Relaxed crystal structures

PtSiS (R3), relaxed in r2SCAN:
{"group": "R3", "cell": {"a": 8.216, "c": 10.058}, "sites": [["Pt", "3a", 0, 0, 0.99], ["Pt", "9b", 0.1597, 0.3411, 0.3289], ["Si", "3a", 0, 0, 0.6088], ["S", "3a", 0, 0, 0.3884], ["Si", "9b", 0.3536, 0.9221, 0.5309], ["S", "9b", 0.6486, 0.0722, 0.4603]]}
